Relaxed point defects in Zr2CPd (Cmcm)

Each is one defect in a periodic cell, named by the atoms that it adds and removes. Nearby atoms may have rearranged, and its site needn't be the most stable one. Unless it was free, the lattice is the bulk crystal's, which may come from another functional.

One interstitial He atom (C12HePd12Zr24), relaxed in PBEsol with the lattice free:
49
Lattice="0 0.0148 -9.3569 -9.7702 0 0 4.8851 8.2524 4.6653" pbc="T T T"
Pd -6.494 0.739 -8.175
Pd -3.091 0.697 -8.198
Pd -0.127 0.697 -8.198
Zr -8.107 1.651 -5.894
Zr -4.882 1.651 -5.894
Zr -1.609 1.568 -5.781
C -3.226 3.21 -5.843
C 0.008 3.21 -5.843
C -6.494 3.29 -5.839
Zr -4.812 4.802 -5.84
Zr -1.609 4.797 -5.841
Zr 1.594 4.802 -5.84
He 3.276 6.061 -5.57
Pd -6.494 0.735 -3.51
Pd -3.514 0.73 -3.508
Pd 0.295 0.73 -3.508
Zr -6.494 3.446 -3.495
Zr -3.234 3.432 -3.501
Zr 0.016 3.432 -3.501
C -4.871 5.035 -3.501
C -1.609 5.034 -3.504
C 1.653 5.035 -3.501
Zr -3.232 6.637 -3.496
Zr 0.013 6.637 -3.496
Zr 3.276 6.643 -3.29
Zr -1.609 1.532 -1.243
C -3.229 3.195 -1.166
C 0.011 3.195 -1.166
C -6.494 3.251 -1.155
Zr -4.856 4.812 -1.157
Zr -1.609 4.773 -1.167
Zr 1.637 4.812 -1.157
Pd -1.609 7.532 -1.183
Pd -4.607 7.553 -1.172
Pd 1.388 7.553 -1.172
Zr -8.1 1.649 -1.12
Zr -4.889 1.649 -1.12
Zr 3.276 6.729 1.023
Zr -3.234 3.411 1.173
Zr 0.016 3.411 1.173
Zr -6.494 3.493 1.18
C -1.609 4.99 1.171
C -4.877 5.064 1.177
C 1.658 5.064 1.177
Zr -3.214 6.595 1.156
Zr -0.004 6.595 1.156
Pd -4.466 7.548 3.49
Pd -1.609 7.523 3.513
Pd 1.247 7.548 3.49
